Relaxed structures from a DFT study of In on Al's site at the threading screw (c-type) dislocation in AlN (P63mc)

They can include metastable forms and reference structures, such as a clean host or a free molecule. Learned potentials proposed many of the starting structures, and made any amorphous part.

The defect in the dipole's cell (Al335InN336, charge -2), relaxed in r2SCAN:
672
Lattice="17.0646 -18.8737 2.4891 20.2065 18.8737 -2.4891 0 0 9.9566" pbc="T T T"
N 26.644 11.686 -1.407
N 17.384 11.662 -1.326
N 15.873 14.307 -1.331
N 20.462 11.69 -1.194
N 23.554 11.693 -1.224
N 18.912 14.405 -1.076
Al 14.233 9.89 -1.031
N 22.008 14.403 -1.026
Al 26.669 9.88 -0.868
Al 15.805 7.224 -0.828
Al 25.12 7.186 -0.755
Al 17.355 9.883 -0.764
Al 15.798 12.544 -0.819
N 20.451 17.106 -0.751
Al 18.906 7.189 -0.651
Al 23.561 9.886 -0.686
Al 25.116 12.577 -0.662
Al 17.354 4.505 -0.563
Al 22.014 7.185 -0.628
Al 20.455 9.887 -0.65
Al 18.895 12.587 -0.611
Al 22.004 12.584 -0.558
Al 20.463 4.493 -0.48
Al 23.583 4.481 -0.546
Al 17.323 15.263 -0.471
Al 20.442 15.276 -0.356
N 34.39 1.844 -0.189
N 4.913 4.503 -0.092
Al 1.798 0.884 0.124
Al 4.895 0.882 0.113
N 7.978 4.608 0.105
Al 26.554 -0.96 0.197
Al 14.118 -0.917 0.198
Al 35.956 0.886 0.188
N 31.212 1.859 0.178
N 9.335 2.07 0.183
N 32.858 4.545 0.249
Al 7.939 0.926 0.266
Al 32.807 0.884 0.361
N 9.595 7.196 0.4
Al 15.769 -3.574 0.494
Al 6.451 3.594 0.495
N 11.15 9.875 0.532
N 29.751 -4.567 0.622
N 11.067 -4.495 0.611
Al 29.664 -1.525 0.642
N 11.159 4.498 0.591
Al 11.066 1.502 0.677
N 29.718 4.523 0.681
Al 12.666 -3.521 0.83
Al 7.977 6.345 0.811
N 12.71 7.198 0.755
Al 26.593 -6.368 0.861
Al 28.062 -3.827 0.867
Al 31.33 3.573 0.949
Al 9.448 3.77 0.89
N 28.188 7.201 0.879
N 14.261 9.893 0.871
N 31.453 -1.961 1.013
N 12.875 1.962 1.04
N 26.633 9.881 1.031
N 7.979 -4.484 1.071
N 28.164 1.78 1.143
N 26.612 4.501 1.09
N 14.284 4.553 1.093
N 15.82 7.209 1.073
N 25.083 7.192 1.142
N 17.368 9.895 1.134
N 15.819 12.59 1.072
Al 11.132 -6.28 1.19
N 9.561 -1.737 1.239
Al 11.12 6.304 1.165
N 18.906 7.18 1.249
N 23.544 9.897 1.214
N 25.092 12.597 1.241
Al 9.572 -8.987 1.329
Al 29.732 -6.313 1.259
N 17.35 4.473 1.337
Al 29.781 6.288 1.291
N 21.998 7.183 1.274
Al 12.675 9.002 1.308
N 20.455 9.895 1.251
N 18.911 12.61 1.289
N 22.001 12.602 1.341
N 4.902 -4.475 1.365
N 20.447 4.471 1.421
N 23.545 4.473 1.357
N 17.35 15.319 1.419
Al 9.563 -3.619 1.527
N 6.429 -1.775 1.547
N 25.081 1.769 1.519
Al 28.205 3.617 1.525
Al 28.221 8.982 1.472
Al 14.223 11.702 1.459
N 20.45 15.304 1.542
Al 8.015 -6.3 1.564
Al 31.329 -3.675 1.56
N 15.772 1.75 1.574
Al 12.707 3.684 1.558
Al 14.24 6.348 1.571
Al 26.663 6.294 1.627
Al 15.789 9.013 1.617
N 3.351 -1.77 1.696
N 34.387 -1.76 1.719
N 18.883 1.769 1.656
N 21.991 1.767 1.651
Al 25.105 8.98 1.719
Al 26.651 11.651 1.676
Al 15.718 14.427 1.726
Al 17.339 6.3 1.807
Al 23.559 6.286 1.847
Al 18.895 8.99 1.8
Al 22.002 8.987 1.835
Al 17.337 11.697 1.75
Al 6.465 -3.61 1.934
Al 15.777 3.61 1.91
Al 25.119 3.596 1.924
Al 20.45 6.29 1.904
Al 20.442 11.69 1.882
Al 23.552 11.682 1.854
N 17.298 -0.928 1.983
N 20.411 -0.925 1.959
N 23.493 -0.938 1.966
N 26.482 -0.949 2.048
N 1.797 0.925 2.024
N 4.901 0.929 2.019
Al 29.506 0.888 1.955
Al 18.865 14.395 2.006
Al 3.351 -3.602 2.099
N 14.094 -0.973 2.118
N 7.947 0.941 2.131
N 35.948 0.93 2.081
Al 18.891 3.601 2.063
Al 22.006 3.595 2.067
Al 21.993 14.38 2.051
N 18.866 -3.61 2.249
Al 7.875 -0.885 2.244
Al 10.663 -0.709 2.216
Al 14.142 0.95 2.185
Al 26.594 0.879 2.163
N 21.974 -3.619 2.252
N 29.408 -0.859 2.306
Al 17.322 0.913 2.327
Al 20.441 0.909 2.347
Al 23.55 0.902 2.311
N 32.759 0.953 2.267
Al 20.429 17.074 2.314
N 18.871 -14.373 2.357
N 20.423 -6.298 2.431
N 15.751 -3.613 2.389
N 25.079 -3.639 2.381
Al 32.699 -1.005 2.378
Al 1.789 -0.911 2.412
Al 4.887 -0.913 2.36
Al 35.93 -0.915 2.434
N 10.976 1.006 2.442
N 6.471 3.619 2.401
N 15.757 -14.358 2.463
N 17.32 -11.68 2.534
N 20.425 -11.681 2.496
N 18.873 -8.987 2.526
N 17.317 -6.294 2.493
N 23.533 -6.316 2.514
N 23.519 -11.656 2.609
N 15.77 -8.99 2.645
N 21.975 -8.985 2.55
N 14.212 -11.657 2.716
N 25.092 -9.012 2.725
N 14.209 -6.33 2.699
N 12.637 -3.675 2.735
N 28.159 -3.732 2.707
Al 15.741 -1.763 2.725
Al 18.866 -1.779 2.652
Al 21.964 -1.786 2.652
Al 25.019 -1.797 2.745
Al 3.345 1.779 2.702
N 8.022 6.322 2.711
N 26.632 -6.35 2.759
Al 6.43 1.784 2.792
N 9.552 3.696 2.75
N 31.32 3.732 2.837
Al 17.316 -15.294 2.911
Al 20.418 -15.297 2.879
N 12.646 -8.98 2.9
Al 20.425 -4.479 2.899
Al 28.005 -1.864 2.879
Al 34.378 1.751 2.854
N 11.084 -11.663 3.014
Al 17.327 -4.475 2.964
Al 23.524 -4.493 2.968
Al 4.903 4.482 2.984
Al 14.216 -15.288 3.094
Al 18.874 -12.597 3.052
Al 21.967 -12.59 3.091
Al 20.424 -9.889 3.113
Al 18.88 -7.183 3.071
Al 21.971 -7.181 3.088
N 11.085 -6.295 3.091
Al 9.492 1.852 3.059
N 11.16 6.277 3.066
Al 15.776 -12.59 3.162
Al 17.333 -9.895 3.158
Al 23.51 -9.877 3.221
N 9.535 -8.981 3.228
Al 15.791 -7.198 3.202
N 29.764 -6.304 3.157
Al 14.242 -4.532 3.181
Al 26.605 -4.533 3.237
Al 7.974 4.522 3.236
N 29.74 6.31 3.19
N 12.713 8.973 3.209
Al 14.233 -9.88 3.343
Al 25.064 -7.208 3.259
Al 12.725 -1.952 3.319
Al 32.908 4.553 3.302
Al 12.679 -12.568 3.409
N 9.423 -3.722 3.396
N 31.317 -3.611 3.408
Al 31.412 1.991 3.412
N 28.082 3.725 3.409
N 28.193 8.994 3.372
N 14.271 11.683 3.357
Al 26.632 -9.881 3.467
Al 12.68 -7.195 3.489
N 7.956 -6.326 3.464
N 12.675 3.528 3.456
N 14.253 6.274 3.465
N 26.612 6.328 3.529
Al 9.566 7.193 3.471
N 15.812 8.98 3.515
Al 11.124 -9.889 3.638
Al 28.183 -7.191 3.565
N 25.083 8.994 3.62
Al 11.127 9.895 3.61
N 17.377 11.68 3.645
N 26.637 11.672 3.577
N 15.86 14.397 3.626
Al 11.101 -4.51 3.678
Al 29.742 -4.468 3.703
N 29.674 1.423 3.668
Al 11.077 4.501 3.688
Al 29.759 4.496 3.75
N 17.352 6.27 3.706
N 23.538 6.275 3.75
N 18.91 8.974 3.699
N 22 8.983 3.737
Al 9.566 -7.206 3.849
N 6.428 -3.576 3.844
N 10.96 -1.369 3.808
N 15.791 3.565 3.8
N 25.076 3.572 3.834
N 20.449 6.271 3.804
Al 12.667 7.198 3.844
N 20.459 11.692 3.784
N 23.551 11.698 3.754
Al 28.219 7.197 3.949
Al 14.229 9.901 3.949
N 18.92 14.405 3.909
N 3.339 -3.572 3.999
N 26.578 0.856 4.025
N 18.89 3.573 3.961
N 21.987 3.57 3.967
N 22.016 14.404 3.953
N 7.9 -0.868 4.089
N 14.134 0.869 4.1
Al 14.205 4.494 4.148
Al 15.781 7.199 4.149
Al 26.663 9.874 4.114
Al 15.798 12.595 4.124
Al 7.965 -4.595 4.187
Al 9.285 -2.054 4.219
N 17.314 0.879 4.22
N 20.431 0.88 4.246
N 23.527 0.871 4.213
Al 28.011 2.008 4.171
Al 26.625 4.567 4.209
Al 25.097 7.209 4.226
Al 17.343 9.89 4.207
N 20.506 17.11 4.216
N 1.794 -0.877 4.308
N 4.88 -0.878 4.259
N 35.953 -0.867 4.318
N 32.778 -0.802 4.305
Al 12.476 1.774 4.26
Al 18.892 7.189 4.324
Al 20.448 9.889 4.328
Al 23.554 9.893 4.293
Al 25.116 12.58 4.317
Al 4.896 -4.504 4.443
Al 17.322 4.497 4.412
Al 23.553 4.492 4.436
Al 22.001 7.19 4.351
Al 18.894 12.59 4.369
Al 22.004 12.586 4.42
In 30.392 -1.14 4.468
Al 20.444 4.494 4.498
Al 17.351 15.305 4.491
N 15.806 -1.82 4.62
N 18.889 -1.81 4.551
N 21.993 -1.815 4.552
N 25.105 -1.825 4.645
N 3.377 1.808 4.602
Al 15.717 1.807 4.595
Al 25.106 1.79 4.633
Al 20.457 15.28 4.615
N 28.193 -1.955 4.744
Al 6.428 -1.81 4.685
Al 34.315 -1.773 4.735
N 6.514 1.805 4.693
Al 18.874 1.808 4.725
Al 21.997 1.802 4.73
N 17.315 -15.262 4.81
N 20.426 -15.264 4.779
N 20.435 -4.501 4.799
Al 3.34 -1.808 4.779
N 34.438 1.837 4.752
N 17.33 -4.503 4.863
N 23.551 -4.515 4.87
N 9.694 1.852 4.916
N 4.936 4.494 4.886
N 14.2 -15.256 4.988
N 18.877 -12.579 4.952
N 21.983 -12.575 4.992
N 20.432 -9.887 5.014
N 18.881 -7.194 4.971
N 21.988 -7.194 4.989
Al 20.446 -0.883 5.038
N 15.765 -12.57 5.062
N 17.329 -9.893 5.057
N 23.537 -9.884 5.12
N 15.788 -7.22 5.1
N 14.267 -4.608 5.077
N 26.667 -4.549 5.129
Al 17.352 -0.879 5.055
Al 23.553 -0.885 5.058
Al 26.73 -0.94 5.113
Al 1.81 0.883 5.101
Al 4.928 0.879 5.101
N 8.054 4.508 5.126
Al 17.298 -17.097 5.221
N 14.215 -9.865 5.241
N 25.098 -7.219 5.156
N 12.916 -2.069 5.15
Al 14.31 -0.922 5.225
Al 8.123 0.921 5.195
Al 35.976 0.882 5.16
N 32.904 4.618 5.2
N 12.664 -12.517 5.3
Al 18.892 -3.576 5.329
Al 21.994 -3.582 5.329
N 31.526 2.073 5.255
Al 18.87 -14.398 5.435
N 26.666 -9.895 5.365
N 12.65 -7.197 5.391
Al 32.918 0.899 5.356
N 9.607 7.182 5.368
Al 15.769 -14.397 5.54
N 11.093 -9.877 5.538
N 28.235 -7.206 5.462
Al 20.435 -6.277 5.51
Al 15.795 -3.591 5.455
Al 25.099 -3.592 5.465
Al 6.474 3.576 5.489
N 11.15 9.86 5.507
Al 17.332 -11.696 5.612
Al 20.424 -11.69 5.574
Al 18.884 -8.985 5.603
Al 21.975 -8.979 5.631
Al 17.342 -6.282 5.568
Al 23.536 -6.285 5.597
N 11.091 -4.497 5.576
N 29.837 -4.462 5.626
N 11.179 4.496 5.581
Al 23.511 -11.675 5.697
Al 15.799 -8.996 5.725
N 9.539 -7.194 5.749
Al 11.187 -1.493 5.655
Al 29.841 1.318 5.733
N 29.735 4.52 5.656
N 12.707 7.184 5.741
Al 14.242 -11.664 5.792
Al 25.079 -8.993 5.804
Al 14.269 -6.343 5.792
Al 26.637 -6.305 5.832
Al 28.194 -3.549 5.792
Al 9.579 3.528 5.81
Al 8.016 6.289 5.782
N 14.263 9.874 5.847
Al 12.801 -3.765 5.864
N 28.187 7.214 5.85
Al 12.68 -8.99 5.978
N 9.379 -1.957 6.03
N 28.041 1.91 5.998
Al 31.421 3.74 5.984
N 14.272 4.486 6.03
N 15.815 7.186 6.044
N 26.644 9.903 6.013
N 15.859 12.523 6.023
Al 11.125 -11.678 6.097
N 7.968 -4.548 6.091
N 26.622 4.534 6.111
N 25.084 7.206 6.126
N 17.377 9.868 6.106
Al 11.13 -6.298 6.155
Al 29.748 -6.25 6.223
N 12.69 1.743 6.197
Al 11.116 6.284 6.155
N 18.91 7.173 6.225
N 20.459 9.891 6.23
N 23.548 9.903 6.193
N 25.105 12.608 6.216
Al 9.574 -8.992 6.305
N 4.904 -4.47 6.343
N 17.351 4.475 6.315
N 23.551 4.468 6.337
Al 29.778 6.301 6.255
N 22.002 7.182 6.253
Al 12.677 8.988 6.286
N 18.921 12.598 6.271
N 22.01 12.603 6.32
N 20.453 4.469 6.399
Al 14.238 11.678 6.425
N 17.375 15.316 6.397
Al 9.545 -3.677 6.549
N 25.12 1.735 6.534
N 15.82 1.777 6.498
Al 12.686 3.624 6.488
Al 14.235 6.304 6.525
Al 28.227 8.993 6.451
N 20.472 15.304 6.515
Al 8.01 -6.34 6.566
Al 31.39 -3.559 6.632
N 6.484 -1.746 6.58
N 34.555 -1.735 6.631
N 18.901 1.77 6.628
N 22.008 1.763 6.632
Al 28.214 3.633 6.561
Al 26.666 6.32 6.622
Al 15.79 8.993 6.588
N 3.381 -1.766 6.68
Al 25.112 8.995 6.7
Al 17.361 11.654 6.73
Al 26.675 11.684 6.654
Al 15.84 14.273 6.746
Al 17.341 6.297 6.785
Al 23.565 6.285 6.826
Al 18.904 8.978 6.777
Al 22.008 8.986 6.813
Al 23.564 11.688 6.831
Al 6.474 -3.605 6.913
N 31.672 -1.758 6.938
N 20.447 -0.925 6.938
Al 15.784 3.613 6.887
Al 25.131 3.584 6.901
Al 20.455 6.287 6.882
Al 20.454 11.685 6.861
N 26.767 -1.013 7.036
N 17.347 -0.927 6.96
N 23.562 -0.939 6.952
N 1.827 0.929 7.003
N 4.946 0.931 6.997
Al 18.898 3.602 7.038
Al 22.014 3.592 7.047
Al 18.896 14.385 6.979
Al 22.012 14.379 7.029
N 17.325 -17.059 7.121
Al 3.361 -3.599 7.08
N 14.306 -0.935 7.089
Al 26.747 0.896 7.131
N 35.995 0.946 7.07
N 8.151 0.975 7.116
N 18.884 -3.61 7.229
N 21.993 -3.62 7.228
Al 8.113 -0.946 7.184
Al 30.349 -0.544 7.25
Al 11.571 0.734 7.176
Al 14.366 0.892 7.198
N 32.926 1.008 7.243
N 18.881 -14.375 7.335
Al 4.934 -0.91 7.342
Al 17.361 0.914 7.301
Al 20.46 0.909 7.325
Al 23.579 0.9 7.3
Al 20.479 17.066 7.308
N 15.77 -14.357 7.438
N 20.433 -6.3 7.409
N 15.775 -3.616 7.361
N 25.105 -3.64 7.358
N 11.284 -0.983 7.407
Al 1.83 -0.907 7.39
Al 36.038 -0.901 7.415
Al 33.142 -0.816 7.425
N 6.492 3.614 7.385
N 17.327 -11.678 7.512
N 20.435 -11.686 7.475
N 18.88 -8.989 7.504
N 21.985 -8.994 7.53
N 17.328 -6.297 7.469
N 23.543 -6.313 7.496
N 23.543 -11.686 7.592
N 15.778 -8.983 7.625
Al 18.899 -1.779 7.633
Al 22.005 -1.787 7.627
N 14.228 -11.633 7.69
N 25.098 -9.017 7.7
N 26.65 -6.359 7.719
N 14.225 -6.317 7.692
N 12.695 -3.688 7.723
N 28.221 -3.697 7.705
Al 15.816 -1.78 7.746
Al 25.136 -1.786 7.678
N 29.832 1.175 7.696
Al 3.375 1.782 7.676
Al 6.502 1.766 7.728
N 9.607 3.677 7.716
N 8.033 6.328 7.674
Al 17.325 -15.295 7.887
Al 20.431 -15.299 7.855
N 12.649 -8.971 7.878
Al 17.342 -4.48 7.939
Al 20.44 -4.48 7.877
Al 34.452 1.819 7.869
N 31.353 3.736 7.861
Al 18.881 -12.598 8.03
N 11.092 -11.65 7.999
Al 18.887 -7.184 8.049
Al 23.541 -4.486 7.951
Al 12.756 -1.841 8.023
Al 4.915 4.475 7.965
Al 14.226 -15.281 8.052
Al 15.783 -12.585 8.137
Al 21.978 -12.6 8.072
Al 17.338 -9.893 8.137
Al 20.43 -9.892 8.092
Al 21.98 -7.185 8.066
N 11.089 -6.269 8.057
N 29.767 -6.345 8.118
N 11.163 6.294 8.057
Al 23.522 -9.894 8.197
N 9.539 -8.962 8.206
Al 15.802 -7.193 8.189
Al 25.074 -7.211 8.229
Al 14.272 -4.515 8.208
Al 26.627 -4.543 8.169
Al 31.379 1.908 8.244
Al 8.002 4.533 8.165
N 29.742 6.307 8.156
N 12.713 8.975 8.187
Al 14.241 -9.865 8.323
Al 28.185 -1.955 8.272
Al 9.517 1.956 8.306
Al 32.932 4.549 8.316
N 14.27 11.662 8.33
Al 12.707 -12.527 8.392
Al 26.632 -9.898 8.441
N 9.575 -3.518 8.448
N 12.826 3.725 8.358
N 14.294 6.326 8.426
N 28.196 8.99 8.35
Al 12.683 -7.184 8.462
Al 28.182 -7.212 8.538
N 7.997 -6.268 8.461
N 31.41 -3.84 8.495
N 28.209 3.561 8.456
N 26.646 6.284 8.517
Al 9.565 7.191 8.455
N 15.825 8.989 8.49
Al 11.126 -9.876 8.618
Al 11.146 4.51 8.647
N 25.096 8.983 8.598
Al 11.12 9.875 8.589
Al 29.754 -4.56 8.697
Al 11.173 -4.491 8.674
Al 29.802 4.511 8.745
N 17.366 6.276 8.688
N 23.552 6.267 8.726
N 18.92 8.97 8.679
N 22.007 8.979 8.714
Al 9.584 -7.186 8.84
N 6.46 -3.561 8.804
N 29.836 -1.275 8.795
N 11.284 1.38 8.78
N 15.823 3.577 8.797
N 25.105 3.553 8.794
N 20.46 6.269 8.782
Al 12.683 7.206 8.811
N 18.912 3.573 8.938
N 22.007 3.568 8.946
Al 28.23 7.19 8.936
N 3.361 -3.571 8.979
Al 31.569 -2.015 9.045
N 26.739 0.829 9.038
N 14.345 0.873 9.045
Al 8.046 -4.487 9.145
N 8.119 -0.865 9.1
Al 28.457 1.734 9.124
Al 14.285 4.597 9.146
N 4.939 -0.876 9.235
N 17.369 0.88 9.201
N 20.458 0.879 9.224
N 23.572 0.869 9.194
Al 12.962 2.058 9.184
Al 26.692 4.482 9.161
Al 9.775 -1.77 9.265
N 1.829 -0.877 9.289
N 36.019 -0.872 9.317
N 33.031 -0.778 9.264
Al 4.928 -4.493 9.418
N 18.86 -1.808 9.533
N 21.966 -1.82 9.523
N 25.039 -1.851 9.568
Al 6.535 -1.803 9.6
N 15.727 -1.804 9.648
N 3.353 1.811 9.576
N 6.44 1.822 9.624
Al 15.821 1.813 9.634
Al 25.193 1.781 9.571
Al 18.911 1.809 9.711
Al 22.029 1.8 9.706
N 17.33 -15.252 9.788
N 20.439 -15.262 9.755
N 17.304 -4.494 9.842
N 20.42 -4.501 9.777
N 23.526 -4.522 9.849
Al 3.383 -1.807 9.752
Al 34.442 -1.792 9.788
N 18.879 -12.574 9.93
N 12.545 -1.85 9.881
N 14.227 -15.221 9.956
N 15.771 -12.555 10.037
N 21.986 -12.582 9.971
N 17.322 -9.88 10.036
N 20.428 -9.887 9.992
N 18.869 -7.189 9.95
N 21.975 -7.198 9.965
Al 17.313 -0.876 10.045
Al 20.427 -0.884 10.015
Al 23.521 -0.894 10.019
N 23.528 -9.894 10.094
N 25.07 -7.253 10.127
N 15.763 -7.188 10.085
N 26.575 -4.662 10.059
N 14.187 -4.508 10.099
N 27.915 -2.149 10.109
Al 17.334 -17.083 10.203
N 14.211 -9.858 10.221
N 12.672 -12.519 10.29
N 26.658 -9.904 10.344
Al 18.875 -3.575 10.306
Al 21.978 -3.583 10.308
Al 18.882 -14.392 10.413
N 12.636 -7.186 10.36
N 28.211 -7.236 10.443
Al 25.078 -3.609 10.431
Al 15.788 -14.376 10.516
N 11.093 -9.872 10.516
Al 20.426 -6.276 10.487
Al 17.335 -11.685 10.591
Al 20.427 -11.69 10.552
Al 18.88 -8.98 10.582
Al 21.971 -8.981 10.607
Al 17.33 -6.273 10.551
Al 23.524 -6.293 10.57
Al 23.514 -11.68 10.666
Al 15.789 -8.977 10.705
N 9.541 -7.185 10.736
Al 14.246 -11.658 10.775
Al 25.066 -9.013 10.781
Al 14.228 -6.287 10.764
Al 12.677 -8.978 10.956
Al 11.127 -11.675 11.071
N 17.31 -17.056 12.103
